Relaxed point defects in SiO2 (P3221)

Each is one defect in a periodic cell, named by the atoms that it adds and removes. Nearby atoms may have rearranged, and its site needn't be the most stable one. Unless it was free, the lattice is the bulk crystal's, which may come from another functional.

One interstitial C atom (CO48Si24, charge -1, atomic moments summing to 0.5 μB), loosely relaxed in r2SCAN:
73
Lattice="-4.9231 -8.527 0 -9.8461 0 0 0 0 -10.8369" pbc="T T T"
Si -10.988 -1.989 -10.835
Si -6.071 -2.022 -10.826
O -7.028 -6.168 -10.298
O -11.997 -6.056 -10.212
O -9.55 -1.71 -10.164
O -4.62 -1.841 -10.149
O -4.606 -6.881 -9.7
O -9.527 -6.781 -9.717
O -2.151 -2.56 -9.713
O -7.107 -2.473 -9.675
Si -6.095 -6.681 -9.058
Si -10.972 -6.518 -9.055
Si -3.594 -2.384 -9.015
Si -8.547 -2.213 -8.998
O -6.698 -8.092 -8.495
O -11.476 -7.895 -8.383
O -4.064 -3.803 -8.409
O -9.089 -3.571 -8.34
O -10.933 -5.362 -7.941
O -3.537 -1.321 -7.804
O -8.441 -1.085 -7.844
C -6.201 -5.514 -7.673
Si -12.425 -8.466 -7.206
Si -10.052 -4.222 -7.212
Si -2.662 -0.085 -7.233
O -7.413 -5.485 -7.134
Si -5 -4.269 -7.148
O -8.582 -7.55 -6.564
O -13.346 -7.294 -6.592
O -11.025 -3.059 -6.647
O -5.825 -2.971 -6.627
O -1.658 -0.592 -6.054
O -6.589 -0.543 -6.016
O -9.331 -4.841 -5.924
O -4.009 -4.782 -5.947
Si -8.364 -6.162 -5.673
Si -13.372 -6.217 -5.374
Si -1.159 -1.992 -5.435
Si -6.004 -1.925 -5.427
O -11.894 -6.062 -4.773
O -6.987 -6.038 -4.786
O -9.526 -1.808 -4.813
O -4.585 -1.693 -4.709
O -9.342 -6.715 -4.343
O -7.034 -2.52 -4.33
O -4.532 -6.755 -4.222
O -2.133 -2.507 -4.246
Si -10.775 -6.512 -3.686
Si -8.472 -2.239 -3.664
Si -6.026 -6.547 -3.626
Si -3.585 -2.272 -3.588
O -11.311 -7.872 -2.956
O -6.527 -7.939 -2.962
O -4.129 -3.652 -2.95
O -8.934 -3.581 -2.917
O -8.353 -1.052 -2.576
O -10.799 -5.372 -2.514
O -5.984 -5.438 -2.441
O -3.49 -1.185 -2.402
Si -12.327 -8.484 -1.867
Si -7.504 -8.522 -1.816
Si -5.065 -4.292 -1.793
Si -9.91 -4.235 -1.817
O -13.306 -7.374 -1.219
O -8.494 -7.385 -1.239
O -10.857 -3.087 -1.18
O -6.008 -3.154 -1.144
O -6.547 -0.638 -0.667
O -9.014 -4.873 -0.628
O -4.143 -4.917 -0.621
O -1.677 -0.599 -0.615
Si -13.456 -6.313 -0.007
Si -8.516 -6.293 -0.044

One interstitial C atom (CO48Si24, charge +1, atomic moments summing to 0.7 μB), loosely relaxed in r2SCAN:
73
Lattice="-4.9231 -8.527 0 -9.8461 0 0 0 0 -10.8369" pbc="T T T"
Si -6.1 -2.072 -10.805
O -6.994 -6.161 -10.327
O -11.927 -6.076 -10.288
O -4.621 -1.814 -10.211
O -9.454 -1.72 -10.211
O -4.494 -6.878 -9.708
O -2.086 -2.402 -9.74
O -9.467 -6.714 -9.644
O -7.054 -2.587 -9.593
Si -5.999 -6.76 -9.236
Si -10.964 -6.516 -9.06
Si -3.537 -2.213 -9.098
Si -8.524 -2.248 -8.997
O -11.468 -7.898 -8.4
O -3.94 -3.643 -8.412
O -6.534 -7.947 -8.33
O -9.147 -3.577 -8.335
O -11.003 -5.368 -7.925
C -6.116 -5.27 -7.917
O -3.538 -1.114 -7.913
O -8.418 -1.116 -7.849
O -7.229 -5.115 -7.579
Si -12.421 -8.477 -7.231
Si -7.563 -8.521 -7.188
Si -10.11 -4.233 -7.212
Si -4.795 -4.041 -7.133
O -13.379 -7.314 -6.635
O -8.498 -7.346 -6.61
O -11.07 -3.092 -6.599
O -5.755 -2.898 -6.591
O -9.269 -4.893 -5.993
O -4.053 -4.852 -5.995
O -1.75 -0.606 -5.997
O -6.591 -0.502 -6.007
Si -13.438 -6.294 -5.385
Si -8.61 -6.249 -5.41
Si -1.215 -2.009 -5.395
Si -6.031 -1.863 -5.36
O -7.122 -5.978 -4.827
O -9.578 -1.804 -4.803
O -12.005 -6.101 -4.7
O -4.626 -1.625 -4.621
O -4.68 -6.786 -4.31
O -7.094 -2.525 -4.348
O -9.524 -6.82 -4.214
O -2.193 -2.538 -4.226
Si -6.138 -6.536 -3.663
Si -8.545 -2.313 -3.668
Si -10.974 -6.588 -3.551
Si -3.624 -2.283 -3.531
O -6.695 -7.926 -3.059
O -9.038 -3.711 -3.033
O -4.203 -3.682 -2.981
O -11.449 -7.995 -2.927
O -6.043 -5.465 -2.456
O -8.453 -1.208 -2.491
O -10.911 -5.448 -2.401
O -3.481 -1.261 -2.294
Si -9.954 -4.278 -1.828
Si -5.113 -4.319 -1.807
Si -7.524 -0.082 -1.815
Si -2.59 -0.015 -1.81
O -13.38 -7.419 -1.245
O -8.508 -7.436 -1.178
O -10.839 -3.081 -1.199
O -6.049 -3.195 -1.129
O -8.995 -4.883 -0.665
O -1.545 -0.524 -0.671
O -4.158 -4.939 -0.647
O -6.668 -0.7 -0.593
Si -13.384 -6.31 -0.083
Si -10.897 -1.941 -0.057
Si -8.527 -6.29 -0.049

One interstitial C atom (CO48Si24, charge +3, atomic moments summing to 0.7 μB), loosely relaxed in r2SCAN:
73
Lattice="-4.9231 -8.527 0 -9.8461 0 0 0 0 -10.8369" pbc="T T T"
Si -13.312 -6.316 -10.796
C -14.443 -8.353 -10.696
O -6.973 -6.287 -10.352
O -11.925 -6.089 -10.151
O -9.579 -1.113 -10.232
O -4.524 -1.866 -10.147
O -4.612 -7.248 -9.792
O -7.145 -2.269 -9.788
O -9.429 -6.73 -9.669
O -2.033 -2.38 -9.555
Si -6.191 -6.675 -9.025
Si -10.845 -6.503 -8.962
Si -3.542 -2.27 -8.926
Si -8.448 -2.039 -8.936
O -9.221 -3.353 -8.517
O -3.963 -3.716 -8.361
O -6.652 -7.991 -8.29
O -11.378 -7.862 -8.305
O -5.812 -5.453 -8.115
O -10.892 -5.279 -7.939
O -3.616 -1.165 -7.764
O -8.447 -0.911 -7.837
Si -5.053 -4.264 -7.294
Si -10.032 -4.095 -7.272
Si -12.34 -8.391 -7.114
Si -2.73 0 -7.09
O -6.081 -3.094 -6.838
O -8.593 -7.319 -6.589
O -10.994 -3.009 -6.589
O -13.236 -7.206 -6.532
O -9.024 -4.744 -6.188
O -4.348 -4.844 -5.983
O -6.569 -0.626 -5.993
O -1.806 -0.566 -5.902
Si -8.647 -6.148 -5.457
Si -6.081 -2.098 -5.539
Si -3.693 -6.162 -5.333
Si -1.208 -1.964 -5.348
O -4.604 -1.997 -4.914
O -7.178 -5.995 -4.816
O -9.559 -1.741 -4.773
O -12.166 -5.741 -4.607
O -7.088 -2.639 -4.392
O -4.715 -6.822 -4.27
O -9.707 -6.568 -4.297
O -2.147 -2.555 -4.169
Si -6.199 -6.584 -3.682
Si -8.521 -2.368 -3.721
Si -3.669 -2.391 -3.662
Si -11.107 -6.306 -3.545
O -6.76 -7.974 -3.074
O -4.173 -3.758 -2.953
O -9.065 -3.72 -3.046
O -11.754 -7.661 -2.891
O -6.116 -5.517 -2.456
O -8.345 -1.306 -2.474
O -3.756 -1.208 -2.547
O -10.955 -5.324 -2.266
Si -2.832 -0.036 -1.958
Si -5.133 -4.415 -1.852
Si -7.35 -0.228 -1.9
Si -9.872 -4.244 -1.76
O -8.644 -7.403 -1.278
O -5.965 -3.329 -1.015
O -10.639 -3.032 -1.001
O -6.266 -0.722 -0.858
O -4.15 -5.183 -0.753
O -13.394 -7.905 -0.708
O -8.882 -4.869 -0.653
O -1.911 -0.646 -0.743
Si -8.501 -6.323 -0.094
Si -5.937 -2.072 -0.023
Si -1.277 -1.903 -0.029

One interstitial Fe atom (FeO48Si24, charge +2, atomic moments summing to 3.9 μB), loosely relaxed in r2SCAN:
73
Lattice="-4.9231 -8.527 0 -9.8461 0 0 0 0 -10.8369" pbc="T T T"
Si -8.555 -6.24 -10.831
Si -6.152 -2.093 -10.807
O -12.045 -5.785 -10.198
O -9.543 -1.824 -10.155
O -4.711 -1.816 -10.168
O -7.118 -5.995 -10.129
Fe -13.484 -8.51 -9.901
O -2.197 -2.542 -9.755
O -9.629 -6.709 -9.7
O -4.622 -6.723 -9.728
O -7.123 -2.746 -9.675
Si -11.07 -6.429 -9.065
Si -6.112 -6.496 -8.988
Si -8.556 -2.506 -8.996
Si -3.629 -2.292 -9.048
O -11.802 -7.851 -8.618
O -6.506 -7.943 -8.404
O -4.091 -3.684 -8.38
O -9.147 -3.796 -8.319
O -8.434 -1.17 -8.028
O -3.518 -1.141 -7.927
O -11.02 -5.505 -7.754
O -5.951 -5.421 -7.82
Si -7.532 -0.021 -7.251
Si -2.583 -0.015 -7.251
Si -4.984 -4.295 -7.173
Si -10.091 -4.35 -7.104
O -8.441 -7.362 -6.671
O -13.416 -7.486 -6.546
O -10.984 -3.142 -6.548
O -5.904 -3.147 -6.522
O -6.458 -0.625 -6.251
O -1.674 -0.625 -6.07
O -9.139 -4.939 -5.956
O -4.031 -4.949 -6.049
Si -13.418 -6.341 -5.377
Si -8.511 -6.331 -5.424
Si -10.991 -1.992 -5.402
Si -5.964 -1.949 -5.443
O -11.935 -6.217 -4.762
O -7.031 -6.074 -4.843
O -9.493 -1.754 -4.844
O -4.524 -1.633 -4.798
O -7.006 -2.325 -4.27
O -9.454 -6.91 -4.239
O -4.578 -6.78 -4.194
O -2.1 -2.458 -4.189
Si -8.491 -2.196 -3.657
Si -10.892 -6.592 -3.589
Si -6.073 -6.536 -3.63
Si -3.581 -2.205 -3.609
O -4.207 -3.597 -3.072
O -6.599 -7.902 -2.959
O -8.949 -3.59 -2.991
O -11.383 -7.914 -2.775
O -10.828 -5.388 -2.518
O -6.064 -5.381 -2.489
O -8.493 -1.052 -2.489
O -3.519 -1.169 -2.366
Si -9.909 -4.238 -1.868
Si -5.168 -4.178 -1.927
Si -12.467 -8.511 -1.777
Si -7.508 -8.517 -1.782
O -6.093 -3.014 -1.283
O -10.875 -3.108 -1.23
O -8.45 -7.393 -1.111
O -13.371 -7.354 -1.028
O -9.019 -4.847 -0.658
O -4.235 -4.738 -0.706
O -1.589 -0.59 -0.628
O -6.901 -0.673 -0.401
Si -3.626 -6.033 -0.05
Si -1.184 -2.038 -0.054

One interstitial Fe atom (FeO48Si24, charge +4, atomic moments summing to 2 μB), loosely relaxed in r2SCAN:
73
Lattice="-4.9231 -8.527 0 -9.8461 0 0 0 0 -10.8369" pbc="T T T"
Si -3.648 -6.04 -10.811
Si -6.131 -2.231 -10.773
O -12.064 -5.667 -10.218
O -4.689 -1.967 -10.159
O -9.498 -1.741 -10.237
O -7.064 -6.009 -10.124
Fe -8.484 -0.005 -9.923
O -9.618 -6.567 -9.719
O -7.135 -2.861 -9.656
O -2.134 -2.524 -9.746
O -4.58 -6.788 -9.631
Si -11.06 -6.296 -9.105
Si -8.567 -2.501 -9.064
Si -3.583 -2.36 -9.034
Si -6.118 -6.536 -8.944
O -11.797 -7.748 -8.715
O -6.548 -7.975 -8.381
O -4.002 -3.774 -8.369
O -8.401 -0.999 -8.268
O -9.241 -3.636 -8.237
O -3.545 -1.198 -7.923
O -5.926 -5.45 -7.795
O -11.051 -5.445 -7.751
Si -12.376 -8.466 -7.327
Si -2.646 -0.045 -7.251
Si -4.924 -4.347 -7.161
Si -10.15 -4.301 -7.047
O -8.541 -7.391 -6.712
O -13.363 -7.504 -6.55
O -5.828 -3.188 -6.515
O -11.066 -3.148 -6.424
O -6.386 -0.673 -6.433
O -3.978 -4.99 -6.026
O -9.165 -4.935 -5.954
O -1.755 -0.613 -6.035
Si -8.559 -6.352 -5.466
Si -5.937 -1.944 -5.507
Si -13.404 -6.389 -5.351
Si -1.2 -1.948 -5.335
O -7.044 -6.135 -4.951
O -9.547 -1.681 -4.802
O -4.527 -1.609 -4.797
O -11.953 -6.292 -4.672
O -7.033 -2.234 -4.367
O -9.453 -6.927 -4.237
O -4.618 -6.85 -4.227
O -2.124 -2.408 -4.09
Si -6.12 -6.588 -3.703
Si -8.481 -2.141 -3.681
Si -3.635 -2.184 -3.567
Si -10.863 -6.587 -3.527
O -4.243 -3.598 -3.079
O -6.669 -7.921 -2.994
O -8.899 -3.545 -3.014
O -11.318 -7.854 -2.601
O -6.15 -5.38 -2.619
O -10.751 -5.341 -2.521
O -8.441 -1.031 -2.48
O -3.609 -1.143 -2.325
Si -5.23 -4.232 -1.988
Si -9.847 -4.183 -1.876
Si -7.564 -8.488 -1.782
Si -7.459 -0.063 -1.702
O -6.13 -3.087 -1.286
O -10.843 -3.075 -1.244
O -8.467 -7.334 -1.115
O -13.332 -7.538 -0.764
O -4.326 -4.906 -0.802
O -8.927 -4.757 -0.666
O -1.625 -0.555 -0.646
O -6.87 -0.781 -0.32
Si -1.191 -1.994 -0.09
Si -8.509 -6.172 -0.003

One interstitial Fe atom (FeO48Si24, atomic moments summing to 2.1 μB), loosely relaxed in r2SCAN:
73
Lattice="-4.9231 -8.527 0 -9.8461 0 0 0 0 -10.8369" pbc="T T T"
Si -8.544 -6.234 -10.825
Si -6.164 -2.141 -10.83
Fe -13.273 -8.425 -10.239
O -12.072 -5.734 -10.212
O -4.707 -1.875 -10.185
O -7.108 -6.044 -10.119
O -9.52 -1.843 -10.143
O -4.637 -6.904 -9.857
O -9.636 -6.646 -9.705
O -7.097 -2.807 -9.666
O -2.177 -2.489 -9.693
Si -11.105 -6.395 -9.097
Si -6.032 -6.576 -9.05
Si -8.516 -2.449 -8.992
Si -3.636 -2.273 -9.039
O -11.7 -7.842 -8.588
O -6.518 -7.955 -8.367
O -9.136 -3.753 -8.309
O -4.039 -3.629 -8.283
O -3.585 -1.077 -7.952
O -5.821 -5.477 -7.893
O -8.358 -1.247 -7.91
O -11.042 -5.445 -7.79
Si -7.452 -0.051 -7.286
Si -7.551 -8.517 -7.247
Si -4.95 -4.333 -7.159
Si -10.104 -4.308 -7.132
O -8.467 -7.323 -6.67
O -13.325 -7.516 -6.553
O -5.934 -3.25 -6.467
O -10.991 -3.101 -6.548
O -6.346 -0.657 -6.288
O -3.996 -4.99 -6.032
O -1.791 -0.633 -6.028
O -9.213 -4.928 -5.944
Si -13.431 -6.408 -5.37
Si -8.592 -6.319 -5.404
Si -5.978 -1.994 -5.439
Si -1.181 -1.978 -5.379
O -7.139 -6.028 -4.78
O -4.537 -1.784 -4.75
O -9.551 -1.684 -4.814
O -12.019 -6.299 -4.62
O -4.73 -6.885 -4.355
O -9.528 -6.961 -4.26
O -7.073 -2.249 -4.292
O -2.106 -2.505 -4.164
Si -6.123 -6.556 -3.636
Si -8.521 -2.04 -3.61
Si -10.92 -6.652 -3.482
Si -3.582 -2.296 -3.544
O -6.666 -7.92 -2.967
O -4.114 -3.69 -2.936
O -8.948 -3.439 -2.921
O -11.265 -7.951 -2.597
O -10.737 -5.344 -2.552
O -6.034 -5.417 -2.496
O -8.537 -0.853 -2.525
O -3.529 -1.207 -2.347
O -13.328 -6.743 -1.787
Si -5.127 -4.272 -1.813
Si -9.878 -4.195 -1.847
Si -2.612 -0.017 -1.764
Si -12.596 -8.279 -1.657
O -6.091 -3.076 -1.296
O -10.889 -3.132 -1.162
O -8.463 -7.411 -1.09
O -8.947 -4.837 -0.683
O -1.605 -0.609 -0.626
O -4.36 -4.79 -0.491
O -6.88 -0.761 -0.445
Si -13.419 -6.213 -0.217
Si -10.996 -2.027 -0.002

One interstitial Fe atom (FeO48Si24, charge -2, atomic moments summing to 2.1 μB), loosely relaxed in r2SCAN:
73
Lattice="-4.9231 -8.527 0 -9.8461 0 0 0 0 -10.8369" pbc="T T T"
Si -6.161 -2.295 -10.759
Si -10.904 -1.974 -10.785
O -12.025 -5.633 -10.286
O -7.03 -6.065 -10.199
O -4.656 -2.056 -10.189
O -9.495 -1.622 -10.066
Fe -7.983 -0.002 -9.939
O -4.564 -6.912 -9.801
O -9.58 -6.479 -9.692
O -2.11 -2.483 -9.671
O -7.099 -2.895 -9.583
Si -5.975 -6.564 -9.083
Si -11.081 -6.236 -9.115
Si -3.577 -2.319 -9.028
Si -8.427 -2.181 -8.828
O -11.64 -7.645 -8.581
O -9.244 -3.628 -8.511
O -6.533 -7.908 -8.371
O -3.946 -3.637 -8.189
O -3.567 -1.062 -8.009
O -5.831 -5.438 -7.938
O -11.06 -5.273 -7.82
Si -7.586 -0.259 -7.545
Si -7.581 -8.482 -7.277
Si -10.05 -4.155 -7.233
O -8.47 -1.703 -7.224
Si -4.929 -4.364 -7.138
O -8.52 -7.302 -6.711
O -13.343 -7.648 -6.644
O -6.274 -0.67 -6.553
O -10.937 -3.03 -6.487
O -5.891 -3.302 -6.406
O -9.128 -4.848 -6.082
O -4.01 -5.116 -6.048
O -1.86 -0.587 -6.026
Si -6.053 -1.919 -5.563
Si -13.468 -6.58 -5.458
Si -8.628 -6.255 -5.476
Si -1.24 -1.913 -5.339
O -7.174 -6.043 -4.813
O -4.669 -1.706 -4.725
O -12.118 -6.428 -4.595
O -9.739 -1.513 -4.579
O -4.808 -7.02 -4.452
O -7.199 -2.092 -4.441
O -9.592 -6.836 -4.317
O -2.254 -2.503 -4.221
Si -6.158 -6.626 -3.693
Si -3.709 -2.282 -3.561
Si -8.549 -1.947 -3.577
Si -10.971 -6.613 -3.475
O -6.766 -7.956 -3.004
O -8.925 -3.414 -2.984
O -4.208 -3.684 -2.947
O -10.799 -5.233 -2.629
O -11.198 -7.863 -2.487
O -6.018 -5.505 -2.547
O -8.428 -0.876 -2.393
O -3.602 -1.226 -2.333
Si -9.843 -4.167 -1.896
O -13.388 -6.819 -1.809
Si -5.134 -4.378 -1.799
Si -2.66 -0.052 -1.761
Si -12.511 -8.269 -1.494
O -6.147 -3.26 -1.216
O -10.751 -3.093 -1.1
O -8.489 -7.46 -1.043
O -8.861 -4.887 -0.84
O -1.629 -0.631 -0.654
O -4.332 -4.903 -0.517
O -6.719 -0.884 -0.455
Si -13.352 -6.345 -0.205
Si -8.497 -6.213 -0.011

One interstitial Fe atom (FeO48Si24, charge -4), loosely relaxed in r2SCAN:
73
Lattice="-4.9231 -8.527 0 -9.8461 0 0 0 0 -10.8369" pbc="T T T"
Si -10.647 -1.435 -10.741
Si -13.503 -6.538 -10.577
O -6.964 -6.315 -10.464
O -11.851 -6.299 -10.374
O -4.731 -1.442 -10.224
O -2.148 -1.951 -9.817
O -9.383 -6.812 -9.69
O -9.571 -2.249 -9.735
O -6.961 -2.579 -9.557
Si -5.774 -6.846 -9.288
Si -3.594 -1.96 -9.172
Si -10.876 -6.57 -9.133
O -4.069 -6.542 -8.961
Si -8.356 -2.41 -8.767
O -4.022 -3.44 -8.654
O -6.006 -5.325 -8.404
O -11.282 -7.883 -8.284
O -6.553 -7.751 -8.116
O -10.799 -5.325 -8.092
O -3.605 -0.967 -7.868
O -8.69 -3.705 -7.842
O -8.241 -1.141 -7.757
Si -4.952 -4.364 -7.683
Si -7.535 -8.471 -7.09
Si -9.964 -4.362 -7.105
Si -7.25 -0.044 -7.136
O -5.87 -3.301 -6.825
O -3.935 -4.999 -6.559
O -11.029 -3.257 -6.57
O -13.019 -7.515 -6.3
O -8.472 -7.496 -6.198
O -6.253 -0.795 -6.104
O -1.702 -0.779 -6.035
O -9.393 -5.116 -5.816
Si -5.934 -2.292 -5.592
Si -3.659 -6.196 -5.511
Si -11.023 -2.142 -5.393
Si -8.693 -6.363 -5.035
O -4.507 -2.25 -4.856
O -9.51 -2 -4.885
O -5.024 -6.528 -4.773
O -12.292 -5.791 -4.507
O -7.053 -2.751 -4.536
O -7.342 -5.894 -4.356
O -2.089 -2.567 -4.118
O -9.911 -6.848 -4.033
Si -8.397 -2.328 -3.744
Si -3.6 -2.461 -3.543
Si -5.979 -6.666 -3.432
O -7.029 -7.98 -3.325
Si -11.28 -6.289 -3.312
O -8.162 -1.039 -2.883
O -8.839 -3.583 -2.848
O -3.996 -3.791 -2.749
O -3.834 -1.201 -2.557
O -4.752 -7.486 -2.489
O -11.958 -7.373 -2.372
O -6.033 -5.368 -2.373
O -10.932 -4.989 -2.413
Si -7.832 -8.497 -2.043
Si -13.119 -8.402 -1.691
Si -9.883 -4.003 -1.676
Si -5.003 -4.406 -1.605
O -8.734 -7.323 -1.366
O -10.605 -2.715 -1.081
O -5.865 -3.167 -1.016
O -1.872 -0.453 -0.947
O -6.985 -0.75 -0.672
Fe -5.114 -7.912 -0.584
O -9.032 -4.852 -0.571
O -4.075 -5.056 -0.458
Si -8.484 -6.311 -0.111
Si -6.169 -1.931 -0.001

One interstitial Fe atom (FeO48Si24, charge -3, atomic moments summing to 2.9 μB), loosely relaxed in r2SCAN:
73
Lattice="-4.9231 -8.527 0 -9.8461 0 0 0 0 -10.8369" pbc="T T T"
Si -6.144 -2.302 -10.826
Si -10.936 -2.022 -10.759
O -7.06 -6.025 -10.238
O -12.014 -5.591 -10.199
O -4.653 -2.061 -10.2
O -9.52 -1.739 -10.074
Fe -7.883 -0.004 -9.935
O -4.595 -6.792 -9.792
O -9.577 -6.472 -9.674
O -7.089 -2.941 -9.675
O -2.137 -2.514 -9.631
Si -6.012 -6.513 -9.11
Si -11.067 -6.229 -9.049
Si -3.611 -2.325 -9.015
Si -8.373 -2.18 -8.856
O -9.161 -3.664 -8.51
O -6.578 -7.874 -8.419
O -11.542 -7.616 -8.43
O -4.011 -3.618 -8.151
O -3.586 -1.054 -8.006
O -5.933 -5.409 -7.926
O -11.019 -5.235 -7.772
Si -7.577 -0.292 -7.557
Si -7.591 -8.461 -7.304
Si -9.983 -4.127 -7.226
O -8.426 -1.769 -7.216
Si -4.995 -4.372 -7.123
O -8.514 -7.282 -6.71
O -13.39 -7.712 -6.637
O -10.895 -3.002 -6.498
O -6.291 -0.675 -6.489
O -5.929 -3.325 -6.339
O -4.068 -5.165 -6.074
O -1.843 -0.562 -6.065
O -9.081 -4.816 -6.047
Si -13.492 -6.62 -5.483
Si -8.616 -6.244 -5.469
Si -6.079 -1.928 -5.519
Si -1.219 -1.88 -5.365
O -7.164 -6.075 -4.786
O -12.125 -6.418 -4.659
O -4.675 -1.72 -4.709
O -9.728 -1.477 -4.594
O -4.802 -7.057 -4.44
O -7.202 -2.109 -4.376
O -9.6 -6.822 -4.332
O -2.239 -2.464 -4.248
Si -6.14 -6.655 -3.669
Si -3.691 -2.292 -3.567
Si -8.569 -1.909 -3.551
Si -11 -6.605 -3.518
O -6.757 -7.975 -2.967
O -4.153 -3.718 -2.983
O -8.984 -3.365 -2.958
O -10.842 -5.206 -2.7
O -11.213 -7.856 -2.546
O -5.974 -5.527 -2.541
O -8.47 -0.814 -2.399
O -3.595 -1.247 -2.332
Si -9.913 -4.16 -1.912
O -13.345 -6.758 -1.816
Si -5.062 -4.405 -1.809
Si -2.669 -0.073 -1.732
Si -12.499 -8.238 -1.479
O -6.098 -3.296 -1.266
O -10.852 -3.123 -1.109
O -8.507 -7.474 -1.035
O -8.932 -4.912 -0.88
O -6.616 -0.915 -0.609
O -1.665 -0.663 -0.612
O -4.247 -4.868 -0.521
Si -13.3 -6.351 -0.177
Si -8.533 -6.208 -0.021

One interstitial Fe atom (FeO48Si24, charge -1, atomic moments summing to 2.9 μB), loosely relaxed in r2SCAN:
73
Lattice="-4.9231 -8.527 0 -9.8461 0 0 0 0 -10.8369" pbc="T T T"
Fe -14.181 -8.352 -10.759
Si -11.055 -2.156 -10.834
Si -8.482 -6.267 -10.741
O -11.992 -5.908 -10.303
O -4.679 -1.783 -10.16
O -9.625 -1.833 -10.1
O -7.052 -6.069 -10.041
O -2.247 -2.603 -9.707
O -7.127 -2.542 -9.705
O -9.573 -6.704 -9.642
O -4.537 -6.746 -9.477
Si -11.087 -6.462 -9.113
Si -8.532 -2.328 -8.97
Si -3.684 -2.321 -9.017
Si -6.007 -6.552 -8.898
O -11.609 -7.86 -8.476
O -6.532 -7.993 -8.338
O -9.076 -3.689 -8.32
O -4.206 -3.681 -8.35
O -11.04 -5.378 -7.899
O -3.526 -1.199 -7.865
O -8.438 -1.174 -7.847
O -6.037 -5.459 -7.695
Si -12.42 -8.517 -7.25
Si -10.084 -4.296 -7.198
Si -2.61 -0.043 -7.213
Si -5.058 -4.309 -7.13
O -8.461 -7.374 -6.681
O -10.996 -3.112 -6.587
O -13.353 -7.44 -6.508
O -5.966 -3.155 -6.466
O -6.454 -0.61 -6.183
O -9.199 -4.948 -6.025
O -4.044 -4.91 -6.026
O -1.746 -0.646 -5.983
Si -8.633 -6.347 -5.44
Si -11.016 -2.03 -5.382
Si -6.002 -1.941 -5.394
Si -13.447 -6.313 -5.347
O -7.201 -6.049 -4.755
O -9.529 -1.823 -4.817
O -4.534 -1.739 -4.755
O -12.038 -6.127 -4.616
O -9.619 -7 -4.38
O -4.739 -6.79 -4.315
O -2.121 -2.545 -4.179
O -7.041 -2.331 -4.236
Si -6.158 -6.522 -3.621
Si -3.595 -2.292 -3.56
Si -8.496 -2.087 -3.59
Si -10.984 -6.701 -3.502
O -4.17 -3.665 -2.956
O -11.276 -8.178 -2.928
O -6.642 -7.907 -2.938
O -8.877 -3.445 -2.812
O -10.49 -5.468 -2.57
O -8.562 -0.844 -2.583
O -6.089 -5.373 -2.491
O -3.493 -1.218 -2.35
O -12.708 -6.594 -1.928
Si -9.797 -4.281 -1.798
Si -5.14 -4.263 -1.795
Si -2.587 -0.031 -1.753
Si -12.521 -8.284 -1.75
O -6.054 -3.07 -1.203
O -10.889 -3.263 -1.137
O -8.397 -7.439 -1.024
O -8.889 -4.862 -0.588
O -4.302 -4.893 -0.582
O -1.577 -0.703 -0.64
O -6.622 -0.569 -0.612
Si -13.343 -6.326 -0.357
Si -6.127 -1.963 -0.029

One interstitial Fe atom (FeO48Si24, charge +1, atomic moments summing to 2.9 μB), relaxed in r2SCAN:
73
Lattice="-4.9231 -8.527 0 -9.8461 0 0 0 0 -10.8369" pbc="T T T"
O -7.121 -6.025 -10.168
O -12.034 -5.876 -10.168
O -4.688 -1.775 -10.173
O -9.578 -1.781 -10.134
Fe -8.36 -0.005 -9.937
O -9.605 -6.752 -9.692
O -4.647 -6.755 -9.731
O -7.118 -2.654 -9.713
O -2.204 -2.516 -9.708
Si -11.042 -6.483 -9.03
Si -6.112 -6.527 -9.022
Si -8.546 -2.395 -9.004
Si -3.647 -2.274 -9.03
O -11.68 -7.903 -8.499
O -6.567 -7.941 -8.401
O -9.127 -3.75 -8.394
O -4.13 -3.668 -8.386
O -5.987 -5.429 -7.854
O -3.558 -1.143 -7.881
O -10.966 -5.488 -7.77
O -8.419 -1.252 -7.835
Si -10.035 -4.31 -7.169
Si -5.042 -4.293 -7.203
Si -7.529 -0.04 -7.199
Si -2.609 -0.01 -7.234
O -8.452 -7.359 -6.627
O -10.952 -3.13 -6.576
O -5.969 -3.143 -6.558
O -13.406 -7.458 -6.545
O -4.095 -4.931 -6.061
O -6.482 -0.608 -6.127
O -1.69 -0.626 -6.059
O -9.063 -4.881 -6.018
Si -13.437 -6.309 -5.394
Si -8.499 -6.274 -5.428
Si -10.987 -1.999 -5.416
Si -6.006 -1.99 -5.426
O -11.96 -6.115 -4.778
O -7.024 -6.041 -4.822
O -9.504 -1.757 -4.826
O -4.548 -1.746 -4.791
O -7.036 -2.42 -4.259
O -9.472 -6.796 -4.246
O -4.584 -6.777 -4.209
O -2.098 -2.492 -4.212
Si -10.929 -6.545 -3.611
Si -6.065 -6.53 -3.618
Si -3.574 -2.26 -3.607
Si -8.511 -2.226 -3.641
O -6.612 -7.901 -2.97
O -4.129 -3.653 -3.01
O -9.012 -3.604 -2.972
O -11.405 -7.926 -2.908
O -10.888 -5.39 -2.481
O -6.03 -5.393 -2.464
O -8.481 -1.077 -2.49
O -3.533 -1.168 -2.413
Si -5.108 -4.221 -1.863
Si -12.454 -8.49 -1.838
Si -7.535 -8.521 -1.801
Si -9.963 -4.241 -1.832
O -6.035 -3.036 -1.266
O -8.487 -7.39 -1.153
O -13.348 -7.277 -1.209
O -10.909 -3.103 -1.184
O -9.054 -4.864 -0.646
O -4.211 -4.787 -0.634
O -1.652 -0.595 -0.632
O -6.76 -0.622 -0.534
Si -8.569 -6.259 -0.003
Si -3.62 -6.142 -0.031
Si -6.121 -2.044 -0.006
Si -1.194 -2.01 -0.014
